Relaxed point defects in BaSr3Ti4O12 (I4mm)

Each is one defect in a periodic cell, named by the atoms that it adds and removes. Nearby atoms may have rearranged, and its site needn't be the most stable one. Unless it was free, the lattice is the bulk crystal's, which may come from another functional.

As in place of one Ti atom (AsBa4O48Sr12Ti15, charge +1), loosely relaxed in r2SCAN:
80
Lattice="-7.8444 7.8444 0 7.8444 7.8444 0 0 7.8444 -7.9273" pbc="T T T"
Ba 0 7.841 -7.908
O -1.996 9.826 -7.868
O 1.979 9.83 -7.863
O -5.882 13.697 -7.869
O -2 13.707 -7.86
O 1.964 13.699 -7.866
O 5.845 13.705 -7.86
Sr -3.879 15.68 -7.923
Ba -0.001 15.682 -7.9
O -1.994 17.67 -7.864
Ti -1.921 9.81 -5.973
Ti 1.993 9.81 -5.986
Ti -5.844 13.733 -5.969
Ti -1.928 13.728 -5.963
Ti 2 13.722 -5.967
Ti 5.916 13.726 -5.963
Ti 1.998 17.649 -5.954
Ti -1.93 17.653 -5.966
O -0.021 5.868 -5.875
O -2 7.848 -5.87
O 1.949 7.85 -5.868
O -0.014 9.817 -5.874
O 3.893 9.784 -5.894
O -1.96 11.763 -5.898
O 1.914 11.759 -5.889
O 5.883 11.765 -5.897
O -3.947 13.746 -5.905
O -0.02 13.714 -5.874
O 3.898 13.745 -5.902
O -1.999 15.69 -5.871
O 1.954 15.696 -5.885
O 3.89 17.634 -5.929
O -0.016 17.662 -5.879
O 1.916 19.599 -5.914
Sr 0.036 7.852 -3.976
Sr 3.927 7.866 -3.956
Sr -7.826 11.78 -3.985
Ba -3.907 11.78 -3.957
Sr 0.038 11.764 -3.964
Sr 0.014 15.682 -3.992
Sr 3.958 15.675 -3.988
O -1.956 5.908 -3.894
O 1.922 5.915 -3.888
O -5.908 9.783 -3.914
O -1.936 9.784 -3.887
O 5.878 9.779 -3.888
Ba 3.915 11.756 -3.933
O 1.921 13.739 -3.89
O -1.952 13.753 -3.894
O 1.917 9.775 -3.781
O -0.023 1.974 -1.953
Ti -1.925 5.882 -2.004
Ti 1.994 5.881 -1.998
Ti -5.846 9.811 -2.011
Ti -1.934 9.805 -2.003
As 1.964 9.806 -1.954
Ti 5.932 9.807 -1.998
Ti -1.922 13.734 -2.004
Ti 1.995 13.749 -2
O -1.973 3.914 -1.903
O 1.932 3.923 -1.924
O -3.95 5.881 -1.908
O -0.016 5.864 -1.936
O 3.894 5.901 -1.908
O -5.872 7.832 -1.946
O 5.832 7.849 -1.926
O -1.995 7.851 -1.93
O 1.96 7.934 -1.924
O -3.929 9.793 -1.923
O 0.084 9.812 -1.925
O 3.793 9.786 -1.901
O 1.917 11.657 -1.906
O -1.95 11.755 -1.907
O -0.013 13.7 -1.935
Sr -3.896 3.925 -0.016
Sr 0.012 3.937 -0.002
Sr 3.955 7.846 -0.008
O 1.954 9.824 -0.042
Sr -3.88 11.779 -0.005
Sr 0.013 11.778 -0.001

As in place of one Ti atom (AsBa4O48Sr12Ti15, charge -1), loosely relaxed in r2SCAN:
80
Lattice="-7.8444 7.8444 0 7.8444 7.8444 0 0 7.8444 -7.9273" pbc="T T T"
Ba 0.013 7.847 -7.905
O -1.891 9.865 -7.853
Sr -3.901 11.745 -7.92
O 1.933 13.626 -7.861
O -1.942 13.683 -7.871
O 5.893 13.68 -7.866
Sr -3.888 15.673 -7.92
Sr 3.965 15.688 -7.923
O -1.881 17.711 -7.868
Sr -3.881 19.611 -7.923
O 1.933 21.462 -7.865
O 1.862 9.92 -7.845
O 1.85 17.853 -7.687
O -3.919 9.831 -5.972
Ti -1.915 9.807 -5.962
Ti 2.015 9.792 -5.972
Ti -5.845 13.688 -5.959
Ti -1.913 13.724 -5.972
Ti 2.002 13.709 -5.957
Ti 5.927 13.719 -5.966
O -5.852 15.694 -5.951
O -3.93 17.679 -5.999
Ti -1.898 17.651 -5.975
O -1.914 11.775 -5.861
O 5.925 11.771 -5.858
O -3.926 13.72 -5.939
O 3.917 13.713 -5.939
O -0.006 13.759 -5.854
O -2.016 15.691 -5.915
O 1.995 15.69 -5.94
O 5.834 15.686 -5.906
Ti 2.021 17.635 -5.919
O -0.011 5.907 -5.849
O -0.01 9.787 -5.761
O 1.889 11.773 -5.794
O -5.959 11.8 -5.747
O -0.028 17.624 -5.743
Sr 0.019 7.82 -3.994
Sr 0.008 11.766 -3.957
Sr -3.878 15.637 -3.993
Sr 0.038 15.684 -3.963
Sr 3.945 15.668 -3.973
O -1.981 5.943 -3.907
O 1.969 5.97 -3.912
O -5.835 9.712 -3.857
O -2.107 9.741 -3.927
O 2.07 9.661 -3.926
O 5.812 9.743 -3.911
Sr -7.815 11.755 -3.944
Ba -3.917 11.766 -3.93
Ba 3.937 11.775 -3.939
O -1.977 13.788 -3.912
O 1.979 13.873 -3.921
O -0.131 9.693 -2.154
As 2.035 9.761 -2.082
O 1.807 11.875 -2.075
O 1.838 3.918 -1.98
Ti -1.925 5.869 -1.997
Ti 2.002 5.867 -2.007
O -0.005 5.982 -1.982
Ti -5.851 9.792 -1.979
Ti -1.962 9.769 -2.031
Ti 5.911 9.768 -2.027
Ti -1.927 13.707 -2.003
Ti 2 13.733 -2.004
O -0.018 13.841 -1.984
O -0.006 17.584 -1.993
O -1.849 3.943 -1.95
O -3.924 5.809 -1.875
O -2.124 7.841 -1.88
O 2.162 7.755 -1.892
O 5.765 7.846 -1.89
O -1.863 11.776 -1.95
O -3.91 13.612 -1.874
O -5.778 7.866 -1.83
O -3.959 9.911 -1.782
O 3.993 9.915 -1.812
Sr 0.022 3.915 -0.015
Ba 0.047 7.882 -0.007
Sr 0.042 11.762 -0.039

As in place of one Ti atom (AsBa4O48Sr12Ti15, atomic moments summing to 1 μB), loosely relaxed in r2SCAN:
80
Lattice="-7.8444 7.8444 0 7.8444 7.8444 0 0 7.8444 -7.9273" pbc="T T T"
Ba 0.01 7.842 -7.912
O -1.96 9.847 -7.852
O 1.934 9.87 -7.858
O -1.961 13.69 -7.859
O 1.947 13.671 -7.861
O 5.881 13.689 -7.857
Sr -3.875 15.675 -7.922
Ba 0.021 15.7 -7.916
O -1.958 17.692 -7.855
O 1.947 21.511 -7.864
O 1.928 17.743 -7.848
Ti -1.913 9.803 -5.967
Ti 2.01 9.801 -5.972
Ti -5.84 13.711 -5.965
Ti -1.915 13.723 -5.963
Ti 2.003 13.712 -5.967
Ti 5.926 13.72 -5.963
Ti -1.912 17.647 -5.966
O -2.012 7.843 -5.889
O 1.986 7.852 -5.91
O -3.939 9.812 -5.927
O 3.905 9.815 -5.932
O -5.942 11.778 -5.852
O -1.93 11.769 -5.878
O 1.902 11.772 -5.855
O 5.913 11.769 -5.877
O -3.934 13.724 -5.931
O 3.908 13.722 -5.928
O -2.013 15.689 -5.89
O 1.985 15.697 -5.906
Ti 2.012 17.641 -5.949
O -0.015 5.897 -5.848
O -0.016 9.793 -5.842
O -0.012 13.743 -5.848
O -0.019 17.639 -5.838
Sr 0.046 7.842 -3.982
Sr -7.809 11.759 -3.968
Sr 0.037 11.753 -3.961
Sr -3.905 15.677 -3.979
Sr 0.034 15.68 -3.982
Sr 3.953 15.665 -3.993
O -1.972 5.93 -3.894
O 1.959 5.943 -3.897
O 1.957 9.737 -3.875
O -5.899 9.759 -3.897
O -1.982 9.758 -3.893
O 5.866 9.762 -3.894
Ba -3.908 11.768 -3.943
Ba 3.932 11.764 -3.939
O -1.971 13.775 -3.898
O 1.964 13.791 -3.898
O 1.91 3.93 -1.95
Ti -1.918 5.874 -2.001
O -0.008 5.907 -1.966
Ti 2.001 5.875 -2
Ti -5.846 9.797 -2.002
Ti -1.937 9.786 -2.011
O -0.003 9.8 -1.972
As 1.998 9.798 -2.006
Ti 5.922 9.79 -2.011
O 1.89 11.762 -1.969
Ti -1.919 13.719 -2.003
Ti 2.006 13.728 -2.002
O -0.009 13.75 -1.968
O -0.012 1.956 -1.946
O -1.924 3.931 -1.927
O -3.933 5.865 -1.882
O 3.914 5.863 -1.882
O -5.832 7.851 -1.903
O -2.029 7.852 -1.91
O 2.042 7.857 -1.912
O 5.817 7.853 -1.915
O -3.929 9.835 -1.863
O 3.899 9.837 -1.855
O -1.922 11.774 -1.929
Sr -3.883 3.913 -0.014
Sr 0.025 3.913 -0.018
Sr 3.964 7.839 -0.007
Sr 0.031 11.746 -0.026
Sr -3.874 11.764 -0.016

As in place of one Ti atom (AsBa4O48Sr12Ti15, charge +1), relaxed in HSE06:
80
Lattice="-7.8444 7.8444 0 7.8444 7.8444 0 0 7.8444 -7.9273" pbc="T T T"
Ba 0.009 7.838 -7.913
O -1.995 9.821 -7.852
O 1.973 9.829 -7.857
O -5.888 13.701 -7.854
Ba 0.003 15.679 -7.906
O -2.006 13.708 -7.842
O 1.956 13.699 -7.85
O 5.84 13.708 -7.842
O -2.001 17.666 -7.846
Ti -1.898 9.813 -5.999
Ti 2.015 9.811 -6.024
Ti -5.827 13.736 -5.998
Ti -1.913 13.725 -5.984
Ti 2.017 13.719 -5.993
Ti 5.932 13.723 -5.984
Ti -1.915 17.656 -5.988
Ti 2.015 17.651 -5.984
O -0.035 5.871 -5.866
O -2.005 7.849 -5.863
O 1.938 7.85 -5.861
O -0.024 9.813 -5.872
O 3.881 9.783 -5.886
O -1.97 11.76 -5.89
O 1.907 11.757 -5.879
O 5.871 11.764 -5.886
O -3.962 13.746 -5.893
O -0.035 13.717 -5.865
O 3.883 13.745 -5.888
O -2.004 15.688 -5.863
O 1.941 15.697 -5.873
O 3.875 17.631 -5.921
O -0.031 17.657 -5.872
O 1.91 19.596 -5.902
Sr 0.049 7.856 -3.987
Sr 3.934 7.875 -3.965
Ba -3.897 11.779 -3.966
Sr 0.052 11.758 -3.978
Sr 0.019 15.681 -4.014
Sr 3.975 15.675 -4.007
Sr 0.025 19.626 -4.011
O -1.967 5.903 -3.874
O 1.919 5.915 -3.868
O -5.91 9.788 -3.903
O -1.937 9.785 -3.866
O 5.871 9.781 -3.87
Ba 3.917 11.746 -3.936
O 1.916 13.732 -3.87
O -1.962 13.75 -3.874
O 1.904 9.777 -3.761
Ti -1.905 5.882 -2.028
Ti 2.008 5.874 -2.019
Ti -5.822 9.814 -2.045
Ti -1.921 9.804 -2.026
As 1.963 9.804 -1.952
Ti 5.964 9.807 -2.025
Ti -1.901 13.738 -2.028
Ti 2.01 13.774 -2.021
O -0.026 1.977 -1.946
O -1.983 3.912 -1.891
O 1.93 3.926 -1.921
O -3.965 5.877 -1.9
O -0.027 5.863 -1.924
O 3.878 5.901 -1.901
O -5.88 7.837 -1.942
O 5.831 7.848 -1.912
O -2.001 7.851 -1.916
O 1.95 7.939 -1.91
O -3.938 9.797 -1.92
O 0.069 9.816 -1.905
O 3.78 9.788 -1.881
O 1.911 11.652 -1.888
O -1.962 11.752 -1.893
O -0.024 13.699 -1.922
Sr 0.025 3.94 -0.015
Sr -3.865 7.836 -0.011
Sr 3.959 7.849 -0.031
O 1.943 9.819 -0.022
Sr -3.868 11.781 -0.019
Sr 0.029 11.776 -0.014
Sr 3.952 11.764 -0.035

As in place of one Ti atom (AsBa4O48Sr12Ti15, atomic moments summing to 1 μB), relaxed in HSE06:
80
Lattice="-7.8444 7.8444 0 7.8444 7.8444 0 0 7.8444 -7.9273" pbc="T T T"
Ba -7.824 15.678 -7.915
O -1.992 9.833 -7.839
O 1.933 9.855 -7.844
O -5.893 13.668 -7.846
O -1.977 13.705 -7.843
O 1.955 13.7 -7.845
O 5.865 13.702 -7.843
O -1.967 17.682 -7.838
O 1.952 17.73 -7.763
Ti -1.909 9.805 -5.979
Ti 2.024 9.798 -6.014
Ti -5.824 13.702 -5.984
Ti -1.9 13.721 -5.987
Ti 2.021 13.715 -5.987
Ti 5.945 13.716 -5.986
Ti 2.031 17.639 -5.954
Ti -1.896 17.652 -5.986
O -0.027 5.893 -5.854
O -2.002 7.843 -5.881
O 1.961 7.855 -5.887
O -3.94 9.796 -5.877
O 3.892 9.802 -5.919
O -1.947 11.77 -5.882
O 1.903 11.772 -5.86
O 5.896 11.771 -5.878
O -3.947 13.741 -5.909
O -0.026 13.736 -5.859
O 3.896 13.736 -5.91
O -2.006 15.691 -5.881
O 1.961 15.69 -5.86
O -0.029 9.803 -5.841
O -5.937 11.786 -5.826
O -0.034 17.646 -5.828
Sr 0.047 7.839 -4.001
Sr -7.802 11.768 -3.988
Ba -3.895 11.772 -3.953
Sr 0.044 11.758 -3.984
Ba 3.949 11.767 -3.96
Sr -3.878 15.676 -4.001
Sr 0.04 15.674 -3.999
Sr 3.973 15.667 -4.001
O -1.965 5.918 -3.876
O 1.943 5.922 -3.878
O -5.915 9.775 -3.858
O -1.999 9.767 -3.886
O 1.964 9.756 -3.859
O 5.874 9.773 -3.874
O -1.965 13.767 -3.879
O 1.944 13.775 -3.88
As 2.048 9.785 -2.066
Ti -1.901 5.875 -2.021
Ti 2.02 5.87 -2.023
Ti -5.823 9.793 -2.018
Ti -1.921 9.783 -2.037
O -0.067 9.813 -1.981
Ti 5.96 9.787 -2.029
O 1.918 11.766 -1.964
Ti -1.901 13.714 -2.023
Ti 2.021 13.734 -2.024
O -0.027 1.97 -1.926
O -1.955 3.929 -1.901
O 1.911 3.932 -1.923
O -3.948 5.877 -1.887
O -0.022 5.896 -1.94
O 3.9 5.873 -1.888
O -5.86 7.85 -1.903
O -2.036 7.847 -1.904
O 2.02 7.856 -1.939
O 5.826 7.855 -1.904
O -3.957 9.827 -1.86
O 3.873 9.819 -1.898
O -1.962 11.779 -1.91
O -0.022 13.726 -1.942
Sr 0.037 3.926 -0.025
Sr -3.868 7.83 -0.018
Sr 3.971 7.841 -0.023
Ba 0.042 7.866 -0.004
Sr 0.06 11.739 -0.05
Sr -3.864 11.766 -0.029
Sr 3.962 11.754 -0.03

As in place of one Ti atom (AsBa4O48Sr12Ti15, charge -1), loosely relaxed in HSE06:
80
Lattice="-7.8444 7.8444 0 7.8444 7.8444 0 0 7.8444 -7.9273" pbc="T T T"
Ba 0.019 7.845 -7.905
Sr 4.006 15.651 -7.905
O -1.93 9.846 -7.829
O 1.85 9.929 -7.82
O 1.939 13.643 -7.841
O -1.958 13.692 -7.848
O 5.88 13.686 -7.845
O -1.893 17.708 -7.847
O 1.944 21.478 -7.843
O 1.86 17.862 -7.667
Ti -1.916 9.806 -5.958
Ti 2.031 9.788 -5.988
Ti -5.831 13.682 -5.985
Ti -1.893 13.72 -5.992
Ti 2.014 13.708 -5.975
Ti 5.955 13.705 -5.982
O -5.867 15.698 -5.958
O -3.936 17.673 -6.007
Ti -1.883 17.655 -5.994
O -3.932 9.816 -5.945
O -1.934 11.776 -5.866
O 5.906 11.772 -5.858
O -3.939 13.729 -5.923
O 3.903 13.722 -5.926
O -0.022 13.752 -5.855
O -2.009 15.693 -5.91
O 1.982 15.695 -5.934
O 5.83 15.677 -5.9
Ti 2.028 17.634 -5.926
O -0.024 5.907 -5.842
O 1.892 11.776 -5.777
O -0.031 9.789 -5.741
O -5.947 11.813 -5.738
O -0.041 17.626 -5.748
Sr 0.037 7.832 -4.015
Sr 0.037 11.743 -3.952
Sr -7.811 11.761 -3.961
Sr -3.856 15.635 -4.041
Sr 0.046 15.676 -3.988
Sr 3.951 15.655 -4.003
O -1.972 5.931 -3.887
O 1.958 5.978 -3.88
O 2.127 9.615 -3.923
O -2.145 9.736 -3.919
O 5.822 9.754 -3.882
Ba -3.908 11.768 -3.944
Ba 3.942 11.769 -3.945
O -1.977 13.784 -3.894
O 1.971 13.899 -3.916
O -5.868 9.74 -3.843
O -0.199 9.69 -2.146
As 2.133 9.659 -2.087
Ti -1.959 9.761 -2.053
O 1.826 11.943 -2.069
O 1.838 3.942 -1.969
Ti 2.025 5.848 -2.022
Ti -1.917 5.886 -2.021
O -0.02 5.978 -1.959
Ti -5.83 9.783 -1.988
Ti 5.95 9.767 -2.035
O 7.809 9.78 -1.965
Ti -1.907 13.707 -2.03
Ti 2.017 13.732 -2.034
O -0.037 13.831 -1.965
O -1.911 3.941 -1.92
O 3.921 5.778 -1.869
O -3.933 5.856 -1.88
O -2.136 7.832 -1.878
O 2.185 7.779 -1.879
O 5.778 7.851 -1.891
O -1.894 11.784 -1.941
O -5.821 7.902 -1.824
O -3.99 9.911 -1.764
O 3.948 9.853 -1.839
Sr 0.071 11.744 -0.114
Sr 0.019 3.926 -0.031
Sr -3.887 7.821 -0.004
Ba 0.062 7.89 -0.022
Sr 3.958 11.737 -0.023
Sr -3.862 11.766 -0.005

Ta in place of one Ti atom (Ba4O48Sr12TaTi15, charge +1), relaxed in r2SCAN:
80
Lattice="-7.8444 7.8444 0 7.8444 7.8444 0 0 7.8444 -7.9273" pbc="T T T"
Ba 0.012 7.843 -7.909
O -1.995 9.825 -7.863
O 1.971 9.833 -7.874
Sr -3.867 11.799 -7.903
O -5.879 13.7 -7.865
O -2.001 13.706 -7.86
O 1.962 13.695 -7.863
O 5.848 13.708 -7.862
Ba -0.01 15.67 -7.888
Sr 3.977 15.658 -7.901
O -2.005 17.666 -7.861
O 1.962 17.674 -7.871
Sr -0.01 19.644 -7.899
Ti -1.922 9.809 -5.972
Ti 2 9.807 -5.983
Ti -5.848 13.729 -5.974
Ti -1.929 13.726 -5.962
Ti 1.996 13.722 -5.973
Ti 5.916 13.726 -5.963
Ti -1.928 17.653 -5.968
O -0.021 5.869 -5.878
O -1.996 7.843 -5.876
O 1.952 7.844 -5.869
O -0.021 9.817 -5.877
O 3.9 9.783 -5.899
O -5.929 11.761 -5.894
O -1.963 11.766 -5.899
O 1.916 11.764 -5.888
O 5.887 11.768 -5.903
O -3.942 13.744 -5.904
O -0.022 13.713 -5.872
O 3.904 13.75 -5.908
O -1.998 15.686 -5.872
O 1.95 15.69 -5.872
Ti 1.998 17.648 -5.915
O 3.895 17.627 -5.905
O -0.021 17.659 -5.876
Sr -3.89 7.837 -3.98
Sr -0.004 7.816 -4.004
Sr -7.827 11.772 -3.978
Ba -3.907 11.771 -3.951
Sr -0.006 11.798 -3.999
Ba 3.952 11.785 -3.964
Sr -3.871 15.664 -3.997
Sr 0.016 15.685 -3.98
O -1.953 5.911 -3.901
O 1.922 5.903 -3.895
O -5.918 9.784 -3.904
O -1.956 9.778 -3.895
O 1.923 9.783 -3.91
O 5.893 9.781 -3.896
O -1.957 13.751 -3.9
O 1.925 13.751 -3.897
Ti -1.92 5.882 -2.001
Ti 1.997 5.853 -2.005
Ti -5.857 9.807 -1.993
Ti -1.974 9.802 -2.009
Ta 1.972 9.806 -1.963
Ti 5.943 9.805 -2.006
Ti -1.92 13.73 -2.001
Ti 2 13.771 -2.008
O -0.007 1.977 -1.941
O -1.964 3.92 -1.903
O 1.925 3.916 -1.916
O -3.946 5.89 -1.911
O -0.02 5.863 -1.937
O 3.898 5.889 -1.908
O -5.877 7.849 -1.936
O -2.009 7.845 -1.926
O 1.963 7.835 -1.925
O 5.839 7.845 -1.927
O -3.943 9.797 -1.919
O -0.022 9.816 -1.93
O 3.919 9.8 -1.913
O -1.965 11.761 -1.903
O 1.923 11.774 -1.914
O -0.019 13.709 -1.94
Sr 0.022 3.926 -0.004
Sr -3.894 7.841 0.001
Sr -3.892 11.771 -0.004

Ta in place of one Ti atom (Ba4O48Sr12TaTi15, charge +1), relaxed in HSE06:
80
Lattice="-7.8444 7.8444 0 7.8444 7.8444 0 0 7.8444 -7.9273" pbc="T T T"
O 1.965 9.83 -7.859
Sr -3.853 11.801 -7.921
Ba -7.829 15.689 -7.916
Ba -0.011 15.663 -7.889
Sr 3.992 15.655 -7.915
O 1.948 17.672 -7.859
Sr -0.003 19.647 -7.913
O -1.998 9.821 -7.845
O -5.886 13.703 -7.846
O -2.002 13.71 -7.843
O 1.955 13.698 -7.845
O 5.846 13.71 -7.845
O -2.006 17.663 -7.842
Ti -1.904 9.812 -5.995
Ti 2.02 9.807 -6.005
Ti -5.83 13.731 -5.995
Ti -1.915 13.724 -5.984
Ti 2.014 13.722 -5.995
Ti 5.929 13.724 -5.985
Ti -1.913 17.655 -5.989
O -0.034 5.871 -5.87
O -2 7.843 -5.867
O 1.939 7.843 -5.865
O -0.034 9.815 -5.873
O 3.888 9.785 -5.892
O -5.934 11.76 -5.884
O -1.97 11.765 -5.89
O 1.911 11.765 -5.883
O 5.878 11.767 -5.893
O -3.953 13.744 -5.894
O -0.035 13.715 -5.865
O 3.891 13.749 -5.896
O -2 15.685 -5.864
O 1.939 15.692 -5.864
Ti 2.017 17.648 -5.941
O 3.882 17.628 -5.897
O -0.034 17.658 -5.871
Sr -3.88 7.837 -3.999
Sr 0.007 7.817 -4.025
Sr -7.815 11.77 -3.996
Ba -3.902 11.772 -3.958
Sr 0.008 11.796 -4.017
Ba 3.95 11.78 -3.966
Sr -3.864 15.667 -4.015
Sr 0.027 15.687 -4.001
O -1.961 5.908 -3.884
O 1.92 5.898 -3.875
O -5.919 9.788 -3.892
O -1.964 9.78 -3.875
O 1.913 9.788 -3.898
O 5.884 9.783 -3.88
O -1.963 13.748 -3.883
O 1.922 13.748 -3.878
Ti 2.013 5.849 -2.026
Ti -1.901 5.881 -2.024
Ti -5.841 9.806 -2.02
Ti -1.957 9.802 -2.028
Ta 1.973 9.806 -1.97
Ti 5.959 9.805 -2.03
Ti -1.901 13.731 -2.024
Ti 2.016 13.776 -2.029
O -0.017 1.977 -1.934
O -1.974 3.921 -1.895
O 1.923 3.915 -1.908
O -3.958 5.89 -1.904
O -0.031 5.865 -1.927
O 3.884 5.887 -1.901
O -2.014 7.846 -1.916
O 1.949 7.837 -1.906
O 5.835 7.844 -1.918
O -5.884 7.85 -1.927
O -3.951 9.798 -1.911
O -0.03 9.818 -1.91
O 3.908 9.801 -1.894
O -1.978 11.76 -1.895
O 1.914 11.772 -1.894
O -0.031 13.71 -1.93
Sr 0.032 3.925 -0.023
Sr -3.881 7.842 -0.015
Sr -3.88 11.77 -0.022

Ta in place of one Ti atom (Ba4O48Sr12TaTi15, atomic moments summing to 0.9 μB), loosely relaxed in HSE06:
80
Lattice="-7.8444 7.8444 0 7.8444 7.8444 0 0 7.8444 -7.9273" pbc="T T T"
O 1.975 9.832 -7.856
Sr -3.876 11.802 -7.924
Ba -7.834 15.688 -7.919
Ba -0.018 15.661 -7.89
Sr 3.971 15.652 -7.92
O 1.965 17.672 -7.863
Sr -0.023 19.648 -7.922
O -1.996 9.824 -7.844
O -5.877 13.703 -7.846
O -1.996 13.706 -7.842
O 1.964 13.697 -7.844
O 5.853 13.709 -7.844
O -2 17.666 -7.842
Ti -1.933 9.81 -5.984
Ti 1.992 9.807 -5.994
Ti -5.857 13.728 -5.984
Ti -1.941 13.726 -5.975
Ti 1.987 13.721 -5.983
Ti 5.904 13.726 -5.975
Ti -1.941 17.654 -5.982
O -0.017 5.87 -5.875
O -1.986 7.842 -5.869
O 1.959 7.845 -5.872
O -3.944 9.785 -5.899
O -0.015 9.817 -5.879
O 3.905 9.786 -5.892
O -5.917 11.761 -5.893
O -1.957 11.765 -5.89
O 1.928 11.764 -5.885
O 5.895 11.767 -5.892
O -3.937 13.743 -5.896
O -0.018 13.712 -5.868
O 3.909 13.748 -5.9
O -1.986 15.685 -5.863
O 1.958 15.69 -5.879
Ti 1.988 17.647 -5.921
O -0.015 17.659 -5.882
Sr -3.907 7.841 -3.972
Sr -0.019 7.817 -4.006
Sr -7.838 11.77 -3.972
Sr -0.019 11.794 -3.995
Ba 3.945 11.783 -3.96
Sr -3.884 15.661 -3.996
Sr 0.004 15.685 -3.979
O -1.952 5.907 -3.897
O 1.924 5.906 -3.891
O -1.95 9.781 -3.89
O 1.922 9.783 -3.902
O 5.894 9.784 -3.893
Ba -3.914 11.768 -3.946
O -1.956 13.749 -3.896
O 1.928 13.752 -3.894
O 1.925 17.626 -3.913
Ti 1.974 5.843 -2.019
Ti -1.94 5.885 -2.014
Ti -5.875 9.804 -2.007
Ti -1.994 9.801 -2.02
Ta 1.962 9.806 -1.967
Ti 5.938 9.805 -2.023
Ti -1.94 13.728 -2.014
Ti 1.979 13.776 -2.022
O -0.008 1.978 -1.934
O -1.95 3.92 -1.903
O 1.951 3.924 -1.914
O -3.933 5.892 -1.906
O -0.011 5.864 -1.931
O 3.909 5.893 -1.903
O -5.856 7.843 -1.931
O -1.982 7.843 -1.925
O 1.98 7.841 -1.909
O 5.859 7.846 -1.926
O -3.925 9.795 -1.913
O -0.01 9.82 -1.91
O 3.92 9.799 -1.904
O -1.948 11.765 -1.902
O 1.949 11.771 -1.903
O -0.01 13.712 -1.934
Sr 0.011 3.927 -0.033
Sr -3.904 7.841 -0.029
Sr -3.904 11.771 -0.034

Zr in place of one Sr atom (Ba4O48Sr11Ti16Zr, charge +2), loosely relaxed in r2SCAN:
80
Lattice="-7.8444 7.8444 0 7.8444 7.8444 0 0 7.8444 -7.9273" pbc="T T T"
Ba -0.018 7.824 -7.87
Sr -0.028 11.764 -7.909
O -5.74 13.802 -7.914
O 5.766 13.788 -7.916
Ba -0.018 15.71 -7.87
O -2.077 17.59 -7.916
O 2.105 17.576 -7.914
Sr -3.94 11.764 -7.83
Sr 3.918 11.764 -7.841
Sr -3.932 15.695 -7.71
Sr 3.912 15.68 -7.712
Sr -0.029 19.606 -7.707
O 0.008 9.862 -6.201
O -2.026 11.767 -6.208
O 2.05 11.768 -6.198
O 0.009 13.672 -6.202
O -5.823 11.771 -6.009
O 0.026 17.704 -5.967
O -1.982 19.614 -5.992
O 0.026 21.525 -5.969
Ti 1.84 9.869 -5.856
Ti 1.838 13.648 -5.858
O -1.907 7.878 -5.781
O 1.939 7.89 -5.78
O -3.864 9.738 -5.796
O 3.92 9.743 -5.801
Ti -1.934 9.865 -5.85
Ti -5.928 13.721 -5.8
Ti -1.935 13.659 -5.848
Ti 5.826 13.733 -5.795
O -3.861 13.797 -5.796
O 3.918 13.793 -5.802
O -1.903 15.661 -5.781
O 1.938 15.653 -5.782
Ti -2.015 17.633 -5.795
Ti 1.919 17.637 -5.798
O -1.539 10.172 -4
O 1.554 10.161 -3.994
O -1.537 13.358 -3.998
O 1.554 13.369 -3.994
Sr -0.022 3.918 -3.879
O -1.856 5.823 -3.945
O 1.888 5.829 -3.946
Sr 3.891 7.831 -3.919
Sr -3.954 7.851 -3.918
Sr -0.013 7.866 -3.924
O -5.955 9.861 -3.946
Ba -3.904 11.766 -3.915
Ba 3.865 11.766 -3.918
Sr -0.011 15.658 -3.922
O -1.857 17.71 -3.947
Zr -0.012 11.766 -3.195
O -1.862 7.894 -2.136
O 1.872 7.898 -2.135
O -3.882 9.738 -2.095
O 3.902 9.73 -2.102
O -3.882 13.794 -2.098
O 3.902 13.8 -2.102
O -1.861 15.636 -2.135
O 1.872 15.632 -2.134
O 0.011 2.023 -1.905
O -2.002 3.921 -1.886
O 2.011 3.92 -1.878
O 0.011 5.815 -1.903
Ti -1.987 5.884 -1.89
Ti 1.923 5.872 -1.884
Ti -5.921 9.818 -1.885
Ti 5.857 9.806 -1.893
O 0.013 10.066 -1.863
O -1.887 11.766 -1.924
O 1.923 11.766 -1.921
O 0.013 13.465 -1.86
Ti -2.033 9.766 -1.84
Ti 2.001 9.768 -1.832
Ti -2.034 13.766 -1.84
Ti 2.002 13.766 -1.832
O 5.746 9.692 -0.051
O -2.098 5.996 -0.049
O 2.118 5.997 -0.048
O -5.728 9.693 -0.048
